Relaxed point defects in NdAl3C3 (R3m)

Each is one defect in a periodic cell, named by the atoms that it adds and removes. Nearby atoms may have rearranged, and its site needn't be the most stable one. Unless it was free, the lattice is the bulk crystal's, which may come from another functional.

One C vacancy (Al27C26Nd9, charge +4), loosely relaxed in r2SCAN+rVV10:
62
Lattice="-1.7333 -5.0036 8.8709 -3.4666 -4.0029 -8.8709 5.1999 -9.0064 0" pbc="T T T"
C 1.732 -13.01 -6.96
C -0.003 -10.014 -6.928
C -1.735 -6.985 -6.939
Al 0.035 -12.029 -6.395
Al -1.724 -8.933 -6.397
Al -3.453 -6.007 -6.38
Al -0.038 -10.032 -4.722
Al 1.735 -13.011 -4.61
Al -1.734 -6.991 -4.615
C 0.005 -12.011 -4.379
C -1.73 -9.002 -4.386
C 1.736 -9.012 -4.36
C -3.468 -6.002 -4.362
C -1.736 -3.003 -4.361
C 0 -6.006 -4.343
Al 1.344 -9.224 -2.492
Al -0.051 -11.978 -2.413
Al -1.747 -9.056 -2.412
Al -3.479 -6.016 -2.391
Al 0.035 -6.025 -2.377
Al -1.732 -2.992 -2.389
C -1.74 -11.007 -1.56
C -3.491 -8.007 -1.573
C -0.012 -1.98 -1.57
C -0.012 -14.026 -1.54
C 1.739 -10.993 -1.539
C 0.02 -8.011 -1.546
C -1.739 -5.001 -1.545
C 1.745 -5.023 -1.541
Nd 1.702 -12.992 -0.054
Nd -1.742 -7.012 -0.02
Nd -0.008 -3.992 -0.023
Nd 0.051 -15.969 0.135
Nd -1.74 -12.975 0.06
Nd 3.452 -10.082 0.136
Nd -3.471 -9.995 0.076
Nd -0.038 -10.017 0.063
Nd 1.672 -6.966 0.22
C 1.7 -15.027 1.857
C 3.465 -11.976 1.867
C -1.751 -9.016 1.936
C 1.739 -9.002 1.937
C 0.013 -6.01 1.889
C -0.005 -12.005 1.966
Al -1.761 -4.988 2.426
Al 0.018 -13.978 2.479
Al -1.739 -11.006 2.509
Al 1.716 -11.042 2.48
Al -3.459 -8.013 2.492
Al -0.058 -8.047 2.473
Al 1.737 -8.963 4.149
Al 0.043 -6.028 4.134
Al 1.731 -15.029 4.304
Al -0.016 -12 4.263
Al 3.48 -11.998 4.289
Al -1.745 -9.014 4.259
C 1.739 -11.01 4.512
C 0 -8.012 4.483
C -1.72 -5.013 4.459
Al 1.723 -10.567 6.381
Al -1.348 -5.227 6.355
Al 0.039 -7.973 6.456

One C vacancy (Al27C26Nd9, charge +2), loosely relaxed in r2SCAN+rVV10:
62
Lattice="-1.7333 -5.0036 8.8709 -3.4666 -4.0029 -8.8709 5.1999 -9.0064 0" pbc="T T T"
C 1.731 -13.011 -6.941
C -0.008 -10.013 -6.934
C -1.734 -6.999 -6.924
Al 0.019 -12.021 -6.401
Al -1.733 -8.971 -6.393
Al -3.459 -6.008 -6.397
Al -0.019 -10.018 -4.683
Al 1.733 -13.01 -4.633
Al -1.735 -6.996 -4.634
C 0.004 -12.011 -4.371
C -1.732 -9.005 -4.374
C 1.73 -9.012 -4.368
C -3.469 -6.004 -4.366
C 0.004 -6.005 -4.358
C -1.735 -3 -4.369
Al -0.031 -11.996 -2.403
Al 1.552 -9.093 -2.433
Al -1.731 -9.03 -2.4
Al -3.481 -6.016 -2.392
Al 0.024 -6.021 -2.386
Al -1.735 -2.995 -2.396
C -1.733 -11.006 -1.556
C -3.483 -8.001 -1.56
C 0.006 -8.005 -1.552
C -0.012 -1.994 -1.559
C -0.008 -14.035 -1.524
C 1.746 -10.998 -1.536
C -1.74 -5 -1.548
C 1.739 -5.02 -1.537
Nd -1.747 -12.979 0.038
Nd 1.713 -12.993 -0.043
Nd -3.475 -9.999 0.028
Nd -0.017 -9.997 0.033
Nd -1.736 -6.993 -0.006
Nd -0.017 -3.997 -0.012
Nd 0.009 -15.988 0.071
Nd 3.453 -10.057 0.064
Nd 1.699 -6.994 0.139
C 1.716 -15.023 1.899
C 3.467 -11.994 1.914
C -1.739 -9.009 1.946
C 1.74 -9.003 1.941
C 0.007 -6.011 1.902
C -0.003 -12.01 1.955
Al -1.748 -4.996 2.445
Al 0.009 -13.998 2.472
Al -1.737 -11.004 2.482
Al 1.725 -11.028 2.472
Al -3.462 -8.01 2.472
Al -0.029 -8.026 2.48
Al 1.729 -15.015 4.246
Al -0.009 -12.005 4.229
Al 3.47 -12.003 4.24
Al -1.74 -9.008 4.235
Al 1.734 -8.984 4.19
Al 0.015 -6.012 4.2
C 1.737 -11.007 4.505
C 0.001 -8.007 4.499
C -1.729 -5.005 4.484
Al 1.718 -10.79 6.434
Al -1.571 -5.096 6.43
Al 0.027 -7.993 6.473

One C vacancy (Al27C26Nd9, charge +3, atomic moments summing to 0.3 μB), loosely relaxed in r2SCAN+rVV10:
62
Lattice="-1.7333 -5.0036 8.8709 -3.4666 -4.0029 -8.8709 5.1999 -9.0064 0" pbc="T T T"
C 1.734 -13.011 -6.951
C -0.007 -10.013 -6.93
C -1.734 -6.993 -6.927
Al 0.027 -12.027 -6.403
Al -1.732 -8.955 -6.395
Al -3.459 -6.009 -6.387
Al -0.032 -10.026 -4.712
Al 1.733 -13.01 -4.626
Al -1.735 -6.995 -4.624
C 0.003 -12.011 -4.377
C -1.732 -9.005 -4.379
C 1.732 -9.013 -4.364
C -3.467 -6.002 -4.363
C -1.736 -3.003 -4.365
C 0.001 -6.005 -4.347
Al 1.407 -9.182 -2.473
Al -0.043 -11.984 -2.409
Al -1.739 -9.045 -2.405
Al -3.479 -6.018 -2.393
Al 0.029 -6.023 -2.381
Al -1.731 -2.994 -2.395
C -1.737 -11.007 -1.558
C -3.484 -8.008 -1.56
C -0.006 -1.986 -1.563
C -0.011 -14.028 -1.537
C 1.742 -10.994 -1.542
C 0.011 -8.012 -1.546
C -1.74 -4.999 -1.547
C 1.745 -5.018 -1.541
Nd 1.707 -12.99 -0.046
Nd -1.737 -6.994 -0.01
Nd -0.014 -3.995 -0.013
Nd 0.025 -15.975 0.093
Nd -1.742 -12.98 0.061
Nd 3.451 -10.069 0.088
Nd -3.469 -10.005 0.065
Nd -0.024 -10.014 0.058
Nd 1.689 -6.978 0.166
C 1.71 -15.022 1.89
C 3.465 -11.989 1.901
C -1.743 -9.013 1.942
C 1.738 -9.003 1.939
C 0.007 -6.009 1.901
C -0.003 -12.009 1.967
Al -1.756 -4.991 2.439
Al 0.015 -13.99 2.475
Al -1.737 -11.005 2.501
Al 1.723 -11.035 2.474
Al -3.46 -8.008 2.482
Al -0.042 -8.032 2.475
Al -0.013 -12.002 4.249
Al -1.742 -9.01 4.245
Al 1.735 -8.971 4.16
Al 0.029 -6.021 4.16
Al 1.73 -15.023 4.271
Al 3.477 -12.001 4.263
C 1.738 -11.009 4.509
C 0.001 -8.008 4.49
C -1.727 -5.007 4.479
Al 1.722 -10.636 6.399
Al -1.427 -5.179 6.388
Al 0.034 -7.98 6.464

One Nd vacancy (Al27C27Nd8, charge -3), relaxed in r2SCAN+rVV10:
62
Lattice="-1.7333 -5.0036 8.8709 -3.4666 -4.0029 -8.8709 5.1999 -9.0064 0" pbc="T T T"
C 1.748 -13.018 -6.899
C 0.016 -9.994 -6.926
C -1.737 -6.993 -6.905
Al 0.019 -12.018 -6.434
Al -1.726 -8.982 -6.42
Al -3.458 -6.008 -6.389
Al 1.735 -13.01 -4.684
Al 0.022 -10.005 -4.69
Al -1.738 -6.997 -4.632
C 0.006 -12.01 -4.386
C -1.723 -9.009 -4.358
C 1.746 -8.996 -4.372
C -3.449 -5.997 -4.346
C 0 -6.005 -4.348
C -1.732 -3.02 -4.346
Al 0.114 -12.075 -2.374
Al -1.72 -9.006 -2.365
Al 1.732 -9.012 -2.393
Al -0.016 -5.999 -2.379
Al -3.46 -5.862 -2.359
Al -1.852 -3.079 -2.357
C -0.018 -14.024 -1.623
C 1.734 -10.985 -1.618
C -1.717 -5.015 -1.608
C -1.728 -11.013 -1.537
C -3.464 -8.007 -1.529
C -0.006 -8.011 -1.531
C 3.468 -8.007 -1.534
C 1.734 -4.997 -1.529
C -0.001 -2.007 -1.53
Nd 0.044 -15.928 -0.037
Nd -1.63 -13.005 -0.023
Nd 0.047 -10.103 -0.018
Nd 3.419 -10.087 -0.031
Nd -3.469 -10.005 0.026
Nd 1.722 -7 -0.012
Nd -1.796 -6.917 -0.016
Nd -0.101 -3.995 -0.02
C 1.73 -9.026 1.943
C 1.74 -15.054 2.035
C -0.045 -11.98 2.017
C 3.506 -11.99 2.036
C -1.744 -9.009 1.969
C -0.01 -5.998 1.965
Al 0.081 -13.968 2.42
Al 1.738 -11.098 2.422
Al -1.799 -4.964 2.44
Al -1.739 -11.004 2.479
Al -3.46 -8.011 2.48
Al -0.016 -8.022 2.451
Al 1.734 -15.03 4.206
Al -0.011 -12.001 4.186
Al 3.484 -11.997 4.206
Al -1.742 -9.006 4.236
Al 1.743 -9.024 4.18
Al -0.011 -5.997 4.185
C 1.73 -11.021 4.498
C 0.008 -8.012 4.512
C -1.728 -5.006 4.529
Al 1.736 -11.008 6.474
Al 0.004 -8.017 6.505
Al -1.74 -5.002 6.505

One Al vacancy (Al26C27Nd9, charge -3), loosely relaxed in r2SCAN+rVV10:
62
Lattice="-1.7333 -5.0036 8.8709 -3.4666 -4.0029 -8.8709 5.1999 -9.0064 0" pbc="T T T"
C 1.887 -13.102 -7.009
C 0.008 -9.842 -7.002
C -1.731 -7.01 -6.92
Al -1.707 -8.973 -6.413
Al -3.411 -6.018 -6.407
Al 1.617 -12.944 -4.834
Al 0.004 -10.164 -4.841
Al -1.738 -7.014 -4.647
C -1.72 -9.029 -4.389
C 1.729 -9.027 -4.367
C -3.468 -5.997 -4.377
C 0.005 -6.009 -4.356
C -1.745 -3.009 -4.376
C 0.013 -12.02 -4.286
Al 0.008 -12.02 -2.372
Al -1.702 -9.032 -2.416
Al 1.744 -9.024 -2.368
Al -3.516 -6.007 -2.387
Al 0.027 -6.023 -2.371
Al -1.76 -2.963 -2.386
C -1.733 -11.012 -1.565
C -3.477 -7.991 -1.559
C -0.022 -2.001 -1.561
C 0.001 -14.029 -1.516
C 1.748 -11.005 -1.514
C 0.009 -8.005 -1.547
C 3.462 -8.005 -1.515
C -1.737 -5.005 -1.548
C 1.732 -5.013 -1.547
Nd -1.736 -13.001 0.016
Nd 1.727 -13.009 -0.015
Nd -3.471 -10.006 -0.027
Nd -0.006 -10.012 0.01
Nd -1.744 -7.012 -0.043
Nd -0.002 -3.989 -0.04
Nd 1.754 -7.019 0.126
Nd -0.065 -16.037 0.212
Nd 3.455 -9.942 0.221
C 1.592 -9.101 1.867
C -1.732 -9.011 1.949
C 1.733 -15.017 1.967
C 0 -12.012 1.972
C 3.47 -12.008 1.968
C -0.001 -6.007 1.965
Al -0.021 -13.97 2.469
Al -1.732 -11.01 2.466
Al 1.684 -11.013 2.47
Al -3.429 -8.048 2.463
Al -0.019 -8.048 2.456
Al -1.729 -5.008 2.471
Al 1.866 -8.936 4.031
Al 1.725 -15.018 4.195
Al 0.01 -12.017 4.224
Al 3.466 -12 4.195
Al -1.731 -9.001 4.223
Al 0.006 -6.01 4.197
C 1.746 -10.998 4.504
C 0.024 -8.01 4.482
C -1.732 -5.007 4.515
Al 1.749 -11.011 6.504
Al 0.034 -8.025 6.455
Al -1.767 -4.988 6.512

One interstitial C atom (Al27C28Nd9, charge +2), loosely relaxed in r2SCAN+rVV10:
64
Lattice="-1.7333 -5.0036 8.8709 -3.4666 -4.0029 -8.8709 5.1999 -9.0064 0" pbc="T T T"
C 1.756 -13.045 -6.955
C 0.004 -10.016 -6.925
C -1.724 -7.026 -6.929
Al 0.013 -12.044 -6.441
Al -1.71 -9.025 -6.363
Al -3.471 -6.053 -6.408
Al 1.8 -13.049 -4.773
Al 0.011 -10.057 -4.615
Al -1.719 -7.011 -4.631
C 0.041 -12.078 -4.462
C -3.453 -6.026 -4.366
C -1.725 -3.008 -4.373
C -1.7 -9.019 -4.323
C 1.724 -9.027 -4.33
C 0.009 -6.002 -4.342
Al 0.193 -12.635 -2.688
Al -1.492 -3.223 -2.462
Al -1.689 -8.843 -2.358
Al 1.628 -8.848 -2.377
Al -3.426 -6.088 -2.373
Al 0.006 -6.006 -2.366
C -0.183 -10.992 -1.649
C 1.185 -10.976 -1.578
C -0.017 -2.07 -1.563
C 0.013 -14.167 -1.549
C -1.522 -10.841 -1.488
C -3.46 -8.06 -1.549
C 3.426 -8.092 -1.536
C -0.009 -7.927 -1.522
C -1.749 -5.027 -1.543
C 1.776 -5.009 -1.521
Nd -0.011 -16.049 0.037
Nd -1.69 -12.99 0.048
Nd -3.466 -10.011 0.046
Nd 3.417 -10.047 0
Nd -1.751 -6.968 0.049
Nd 1.738 -6.968 0.042
Nd 1.724 -12.997 0.085
Nd 0.007 -4.017 0.095
Nd 0 -9.832 0.415
C 3.462 -12.032 1.937
C 1.727 -14.994 1.951
C -0.009 -12.001 1.988
C -1.729 -8.97 2.036
C 1.725 -8.985 2.029
C 0.005 -5.974 1.977
Al -0.01 -14.027 2.5
Al -1.757 -11.03 2.517
Al 1.766 -11.039 2.51
Al -3.445 -7.977 2.463
Al -1.732 -5.02 2.514
Al 0.016 -7.896 2.554
Al -0.003 -12.01 4.226
Al -1.713 -9.01 4.181
Al 1.723 -9.021 4.18
Al 1.723 -15.009 4.284
Al 3.473 -12.026 4.266
Al 0.012 -5.971 4.316
C 1.743 -11.025 4.526
C -1.736 -5.012 4.539
C 0.027 -7.991 4.55
Al 1.705 -11.065 6.493
Al -0.15 -8.137 6.472
Al -1.751 -5.056 6.511

One interstitial C atom (Al27C28Nd9, charge +4), loosely relaxed in r2SCAN+rVV10:
64
Lattice="-1.7333 -5.0036 8.8709 -3.4666 -4.0029 -8.8709 5.1999 -9.0064 0" pbc="T T T"
C -0.004 -9.981 -6.964
C -1.716 -7.013 -6.964
C 1.759 -13.002 -6.879
Al -1.747 -9.004 -6.403
Al 0.034 -11.883 -6.349
Al -3.364 -6.061 -6.322
Al 1.741 -13.016 -4.657
Al -0.011 -9.969 -4.627
Al -1.709 -7.017 -4.592
C 0.006 -11.989 -4.376
C -1.736 -9.007 -4.374
C 1.728 -9.004 -4.388
C 0.001 -5.998 -4.375
C -1.721 -3.013 -4.397
C -3.45 -6.012 -4.348
Al -0.229 -12.13 -2.483
Al -1.73 -3.159 -2.461
Al -1.738 -9.006 -2.399
Al 1.602 -8.934 -2.444
Al -3.462 -6.01 -2.396
Al -0.002 -6.001 -2.4
C 3.475 -10.031 -1.752
C -0.008 -14.002 -1.578
C -1.744 -11.014 -1.581
C 2.142 -10.762 -1.568
C 3.45 -8.512 -1.563
C -0.008 -8.001 -1.564
C 1.736 -4.988 -1.583
C -0.42 -1.76 -1.582
C -3.471 -8.006 -1.541
C -1.733 -5.002 -1.542
Nd -0.037 -16.007 -0.029
Nd 1.72 -12.985 -0.026
Nd -3.485 -10.002 0.016
Nd 0.026 -10.02 0.001
Nd -1.732 -7.004 0
Nd 1.757 -7.016 -0.004
Nd -0.012 -3.989 0.015
Nd -1.748 -12.993 0.138
Nd 3.474 -10.011 0.644
C 1.722 -15.006 1.856
C -0.022 -12.017 1.906
C -1.736 -9.012 1.86
C 0.005 -5.996 1.861
C 3.473 -12.033 1.988
C 1.704 -8.99 1.975
Al -0.041 -7.978 2.431
Al 0.021 -14.022 2.463
Al 1.644 -11.097 2.521
Al -1.74 -10.994 2.468
Al -3.448 -7.974 2.458
Al -1.75 -5.035 2.457
Al 1.732 -9.001 4.119
Al -0.035 -12.016 4.247
Al 3.478 -12.01 4.216
Al -1.734 -9.012 4.214
Al 0.006 -5.996 4.216
Al 1.734 -15.011 4.291
C 1.723 -11.022 4.495
C -0.011 -7.995 4.464
C -1.718 -5.006 4.476
Al 1.726 -10.717 6.382
Al 0.215 -8.126 6.377
Al -1.602 -4.935 6.416

One interstitial C atom (Al27C28Nd9, charge -2), loosely relaxed in r2SCAN+rVV10:
64
Lattice="-1.7333 -5.0036 8.8709 -3.4666 -4.0029 -8.8709 5.1999 -9.0064 0" pbc="T T T"
C 1.706 -13.016 -6.951
C -0.015 -10.015 -6.909
C -1.76 -7.02 -6.922
Al 0.008 -12.024 -6.414
Al -1.745 -9.02 -6.407
Al -3.476 -6.002 -6.414
Al -0.012 -10.021 -4.666
Al -1.741 -7.018 -4.656
Al 1.75 -13.012 -4.635
C -1.676 -3.059 -4.472
C 0.006 -12.025 -4.364
C -1.74 -9.025 -4.377
C 1.732 -9.034 -4.366
C -3.469 -6.018 -4.383
C 0.007 -6.032 -4.395
Al -1.329 -3.249 -2.551
Al -0.217 -12.068 -2.406
Al -1.751 -9.017 -2.387
Al 1.661 -8.823 -2.408
Al -3.455 -6.013 -2.396
Al 0.025 -6.029 -2.397
C 2.333 -11.339 -2.042
C 0.018 -14.013 -1.6
C -1.776 -11.039 -1.614
C -3.473 -8.019 -1.614
C -0.016 -7.979 -1.62
C 3.46 -8.045 -1.603
C -1.656 -5.071 -1.629
C 1.763 -5.037 -1.593
C 0.086 -2.059 -1.631
C 1.33 -10.799 -1.461
Nd -0.018 -16.023 -0.022
Nd -1.736 -13.002 0.021
Nd 1.724 -12.992 0.01
Nd -3.503 -10.01 -0.01
Nd 3.431 -10.024 0.023
Nd -1.765 -6.992 -0.01
Nd 1.715 -7.035 0.02
Nd 0.001 -4.015 0.028
Nd -0.131 -9.947 0.124
C 1.708 -15.012 1.927
C 3.449 -12.016 1.934
C -0.019 -6 1.948
C -0.029 -12.024 1.966
C -1.753 -9.011 1.955
C 1.719 -8.998 1.972
Al 1.722 -11.021 2.435
Al -3.468 -8.025 2.413
Al 0.004 -7.983 2.45
Al 0.002 -14.033 2.456
Al -1.766 -11.05 2.45
Al -1.755 -5.021 2.457
Al -1.696 -9.048 4.087
Al 1.724 -15.055 4.235
Al -0.004 -12.02 4.168
Al 3.457 -12.023 4.213
Al 1.725 -9.027 4.169
Al -0.012 -6.021 4.217
C 1.732 -11.028 4.479
C 0.009 -8.029 4.477
C -1.744 -5.027 4.49
Al 1.714 -11.015 6.47
Al 0.02 -8.039 6.476
Al -1.739 -5.041 6.478

One interstitial C atom (Al27C28Nd9, charge -4), loosely relaxed in r2SCAN+rVV10:
64
Lattice="-1.7333 -5.0036 8.8709 -3.4666 -4.0029 -8.8709 5.1999 -9.0064 0" pbc="T T T"
C -0.003 -9.992 -6.893
C -1.748 -6.996 -6.875
C 1.768 -13.031 -6.771
Al 0.053 -12.042 -6.457
Al -1.734 -8.996 -6.398
Al -3.476 -6.004 -6.36
Al 1.731 -13.012 -4.65
Al -0.014 -10.027 -4.688
Al -1.74 -7.009 -4.626
C -0.01 -12.007 -4.388
C -1.731 -9.015 -4.357
C 1.715 -9.012 -4.373
C -3.459 -6.016 -4.329
C -0.002 -6.009 -4.342
C -1.722 -3.009 -4.331
Al -0.016 -12.001 -2.388
Al 1.583 -9.079 -2.418
Al -1.762 -9 -2.354
Al -3.453 -5.985 -2.367
Al -1.747 -3.028 -2.37
Al 0.01 -6.015 -2.343
C 3.362 -7.935 -1.838
C -0.033 -13.948 -1.666
C 1.666 -11.007 -1.669
C -1.78 -10.982 -1.568
C -3.46 -7.996 -1.596
C -0.008 -8.024 -1.586
C -1.719 -5.015 -1.588
C 1.744 -4.99 -1.585
C -0.007 -2.018 -1.596
C 3.957 -8.298 -0.672
Nd -1.762 -12.96 0.039
Nd 1.729 -13.008 0.042
Nd -0.059 -10.009 0.036
Nd 0.159 -15.733 0.078
Nd 3.307 -10.305 0.08
Nd -3.601 -9.927 0.069
Nd -1.721 -6.977 0.068
Nd 1.766 -7.026 0.098
Nd -0.02 -4.031 0.066
C -0.022 -11.996 2.001
C -1.749 -9 1.998
C 1.721 -9.013 1.977
C -0.013 -5.996 2
C 1.744 -15.006 2.086
C 3.469 -12.018 2.091
Al 0.006 -13.99 2.499
Al -1.753 -10.999 2.484
Al 1.717 -11.025 2.501
Al -3.474 -8 2.511
Al -0.01 -8.013 2.473
Al -1.744 -4.997 2.5
Al 1.734 -15.015 4.248
Al -0.011 -12.006 4.24
Al -1.736 -9.005 4.244
Al 1.742 -8.991 4.187
Al 0.003 -6.011 4.222
Al 3.467 -12.013 4.251
C 1.723 -10.996 4.499
C 0.005 -8.012 4.514
C -1.728 -5.013 4.558
Al 1.722 -10.841 6.455
Al -0.021 -7.988 6.518
Al -1.649 -5.054 6.527

One interstitial C atom (Al27C28Nd9, charge +3, atomic moments summing to 0.5 μB), loosely relaxed in r2SCAN+rVV10:
64
Lattice="-1.7333 -5.0036 8.8709 -3.4666 -4.0029 -8.8709 5.1999 -9.0064 0" pbc="T T T"
C 1.75 -13.052 -6.965
C 0.01 -10.014 -6.926
C -1.724 -7.027 -6.927
Al 0.016 -12.034 -6.438
Al -1.709 -9.025 -6.36
Al -3.473 -6.062 -6.396
Al 1.801 -13.056 -4.763
Al 0.013 -10.058 -4.611
Al -1.72 -7.014 -4.619
C 0.042 -12.08 -4.462
C -3.453 -6.029 -4.358
C -1.724 -3.005 -4.378
C -1.699 -9.021 -4.324
C 1.727 -9.024 -4.333
C 0.009 -6.003 -4.341
Al 0.183 -12.64 -2.689
Al -1.472 -3.22 -2.474
Al 1.622 -8.852 -2.384
Al -1.681 -8.843 -2.367
Al -3.427 -6.085 -2.369
Al 0.005 -5.988 -2.368
C -0.202 -10.962 -1.654
C 1.158 -10.956 -1.585
C -0.001 -2.054 -1.564
C 0.01 -14.169 -1.537
C -1.544 -10.871 -1.524
C -3.451 -8.06 -1.537
C 3.418 -8.097 -1.531
C -0.012 -7.92 -1.515
C -1.754 -5.004 -1.54
C 1.781 -4.99 -1.528
Nd -0.027 -16.076 0.019
Nd 3.429 -10.046 0.006
Nd -1.746 -6.982 0.039
Nd 1.739 -6.964 0.021
Nd -1.699 -13.009 0.058
Nd 1.721 -13.019 0.095
Nd -3.484 -10.017 0.064
Nd 0.014 -4.015 0.096
Nd 0.003 -9.834 0.474
C 1.727 -14.988 1.931
C 3.463 -12.033 1.932
C -0.002 -11.997 1.977
C -1.743 -8.976 2.016
C 1.734 -8.997 2.014
C 0.007 -5.972 1.969
Al -0.008 -14.031 2.507
Al -1.766 -11.041 2.527
Al 1.778 -11.05 2.523
Al -3.456 -7.965 2.461
Al -1.731 -5.019 2.514
Al 0.02 -7.884 2.551
Al -0.002 -12.008 4.237
Al -1.707 -9.016 4.177
Al 1.722 -9.028 4.178
Al 1.726 -15.004 4.289
Al 3.475 -12.027 4.285
Al 0.013 -5.968 4.314
C 1.743 -11.027 4.531
C 0.028 -7.991 4.538
C -1.734 -5.012 4.538
Al 1.706 -11.063 6.497
Al -0.126 -8.127 6.459
Al -1.743 -5.053 6.508

One interstitial C atom (Al27C28Nd9, charge -1, atomic moments summing to 0.5 μB), loosely relaxed in r2SCAN+rVV10:
64
Lattice="-1.7333 -5.0036 8.8709 -3.4666 -4.0029 -8.8709 5.1999 -9.0064 0" pbc="T T T"
C 1.709 -13.022 -6.953
C -0.012 -10.018 -6.907
C -1.76 -7.022 -6.927
Al 0.005 -12.024 -6.416
Al -1.743 -9.02 -6.403
Al -3.473 -6.008 -6.41
Al -0.011 -10.021 -4.671
Al 1.75 -13.012 -4.635
Al -1.743 -7.019 -4.649
C -1.674 -3.059 -4.469
C 0.005 -12.026 -4.369
C -1.739 -9.023 -4.373
C 1.734 -9.032 -4.372
C -3.469 -6.016 -4.379
C 0.006 -6.031 -4.391
Al -1.333 -3.248 -2.55
Al -0.219 -12.076 -2.419
Al -1.742 -9.024 -2.39
Al 1.667 -8.816 -2.422
Al -3.463 -6.01 -2.395
Al 0.029 -6.033 -2.4
C 2.317 -11.336 -2.057
C 0.012 -14.008 -1.602
C -1.773 -11.042 -1.602
C -3.48 -8.021 -1.593
C -0.012 -7.99 -1.605
C 3.452 -8.048 -1.607
C -1.671 -5.068 -1.607
C 1.76 -5.043 -1.588
C 0.075 -2.057 -1.607
C 1.321 -10.794 -1.477
Nd -0.026 -16.016 -0.035
Nd -1.728 -13.006 0.017
Nd 1.72 -12.988 0.016
Nd -3.5 -10.008 -0.015
Nd 3.435 -10.015 0.019
Nd -1.757 -6.998 -0.017
Nd 1.726 -7.037 0.015
Nd 0.008 -4.014 0.022
Nd -0.141 -9.942 0.141
C 1.718 -15.01 1.914
C 3.454 -12.019 1.925
C -1.755 -9.008 1.95
C -0.015 -6 1.944
C -0.025 -12.023 1.965
C 1.718 -9.002 1.971
Al 1.726 -11.02 2.437
Al -3.468 -8.022 2.417
Al 0.002 -14.034 2.454
Al -1.771 -11.054 2.457
Al 0.006 -7.977 2.458
Al -1.748 -5.022 2.459
Al -1.696 -9.046 4.091
Al 1.727 -15.054 4.233
Al -0.002 -12.018 4.165
Al 3.458 -12.024 4.218
Al 1.725 -9.027 4.165
Al -0.01 -6.018 4.221
C 1.734 -11.027 4.478
C 0.009 -8.026 4.482
C -1.743 -5.026 4.491
Al 1.711 -11.015 6.462
Al 0.023 -8.046 6.475
Al -1.743 -5.037 6.476

One interstitial Nd atom (Al27C27Nd10, charge +3), loosely relaxed in r2SCAN+rVV10:
64
Lattice="-1.7333 -5.0036 8.8709 -3.4666 -4.0029 -8.8709 5.1999 -9.0064 0" pbc="T T T"
C -1.748 -7.036 -6.958
C 1.734 -13.047 -6.872
C -0.007 -10.02 -6.858
Al 0.013 -12.023 -6.405
Al -1.785 -8.994 -6.396
Al -3.464 -6.095 -6.428
Al 1.752 -13.194 -4.808
Al -0.109 -9.961 -4.745
Al -1.735 -7.021 -4.623
C -1.765 -9.006 -4.366
C -3.466 -6.079 -4.382
C 0.004 -6.038 -4.382
C -1.652 -3.067 -4.381
C 0.011 -12.03 -4.302
C 1.746 -9.024 -4.306
Nd 1.865 -11.094 -3.005
Al -1.025 -3.436 -2.54
Al -0.557 -12.306 -2.406
Al -1.748 -9.017 -2.394
Al 1.695 -8.397 -2.409
Al -3.48 -6.017 -2.418
Al 0.014 -6.026 -2.392
C -0.05 -14.06 -1.559
C 3.466 -7.967 -1.559
C -1.714 -5.045 -1.595
C 0.024 -2.032 -1.597
C -1.83 -11.042 -1.546
C -3.487 -8.016 -1.55
C -0.036 -7.941 -1.547
C 1.729 -5.023 -1.541
C 1.626 -10.966 -0.812
Nd -0.02 -16.014 -0.052
Nd 1.718 -13.062 0.044
Nd -3.498 -10.006 -0.012
Nd 3.488 -10.005 0.039
Nd -1.771 -7.001 -0.008
Nd -1.773 -13.038 0.104
Nd -0.117 -9.96 0.101
Nd 1.718 -6.985 0.109
Nd 0.01 -4.028 0.075
C 3.478 -12.034 1.931
C 0.003 -6.005 1.914
C 1.751 -15.024 1.999
C -0.025 -12.046 1.984
C -1.745 -9.019 1.963
C 1.736 -8.988 1.987
Al 1.748 -11.031 2.399
Al -3.455 -8.033 2.434
Al -1.667 -4.985 2.444
Al 0.006 -14.041 2.465
Al -1.779 -11.063 2.456
Al 0.009 -7.967 2.458
Al 1.89 -14.963 4.062
Al 0.009 -11.969 4.115
Al -1.643 -9.077 4.059
Al 1.689 -9.057 4.115
Al 3.456 -12.02 4.2
Al -0.002 -6.022 4.249
C 1.741 -11.028 4.473
C 0.014 -8.019 4.49
C -1.682 -4.993 4.488
Al 1.704 -11.012 6.462
Al 0.007 -8.04 6.478
Al -1.75 -5.018 6.451

One interstitial Al atom (Al28C27Nd9, charge +3), loosely relaxed in r2SCAN+rVV10:
64
Lattice="-1.7333 -5.0036 8.8709 -3.4666 -4.0029 -8.8709 5.1999 -9.0064 0" pbc="T T T"
C 1.723 -13.053 -6.893
C -0.02 -10.012 -6.871
C -1.738 -7.022 -6.929
Al 0.005 -12.023 -6.419
Al -1.8 -8.984 -6.411
Al -3.471 -6.098 -6.436
Al 1.726 -13.198 -4.79
Al -0.146 -9.939 -4.782
Al -1.738 -7.022 -4.632
C -1.772 -9.001 -4.352
C -3.469 -6.074 -4.368
C 0.097 -11.972 -4.315
C 1.735 -9.133 -4.315
C -0.007 -6.03 -4.344
C -1.829 -2.965 -4.323
Al 1.733 -11.027 -3.598
Al -1.725 -9.032 -2.369
Al -3.464 -6.023 -2.387
Al 0.01 -6.026 -2.366
Al -0.174 -12.129 -2.31
Al 1.732 -8.824 -2.309
Al -1.564 -3.123 -2.32
C 1.735 -11.028 -1.653
C -0.016 -14.037 -1.533
C -1.741 -11.036 -1.521
C -3.467 -8.02 -1.538
C 0.003 -8.015 -1.519
C 3.466 -8.012 -1.533
C -1.726 -5.036 -1.543
C 1.738 -5.026 -1.531
C 0.015 -2.023 -1.546
Nd -0.002 -16.034 -0.041
Nd 1.731 -13.038 0.004
Nd -3.465 -10.014 -0.006
Nd -0.002 -10.028 0.04
Nd 3.484 -10.025 0.005
Nd -1.736 -7.031 0
Nd 0.017 -4.027 -0.005
Nd -1.764 -13.035 0.054
Nd 1.73 -6.991 0.052
C 3.458 -12.025 1.916
C 0 -6.017 1.942
C 1.751 -15.01 1.977
C 0.002 -12.034 1.999
C -1.743 -9.019 1.993
C 1.738 -9.023 2
Al -3.472 -8.021 2.445
Al -1.669 -4.982 2.436
Al 0.002 -14.034 2.451
Al -1.75 -11.031 2.489
Al 1.753 -11.038 2.49
Al -0.003 -8.004 2.488
Al 1.878 -14.938 4.079
Al -0.001 -12.01 4.206
Al 3.465 -12.026 4.244
Al -1.724 -9.03 4.211
Al 1.718 -9.031 4.204
Al -0.004 -6.018 4.238
C 1.747 -11.032 4.529
C 0.004 -8.013 4.526
C -1.69 -4.993 4.505
Al 1.717 -11.019 6.507
Al 0.006 -8.034 6.504
Al -1.731 -5.024 6.486
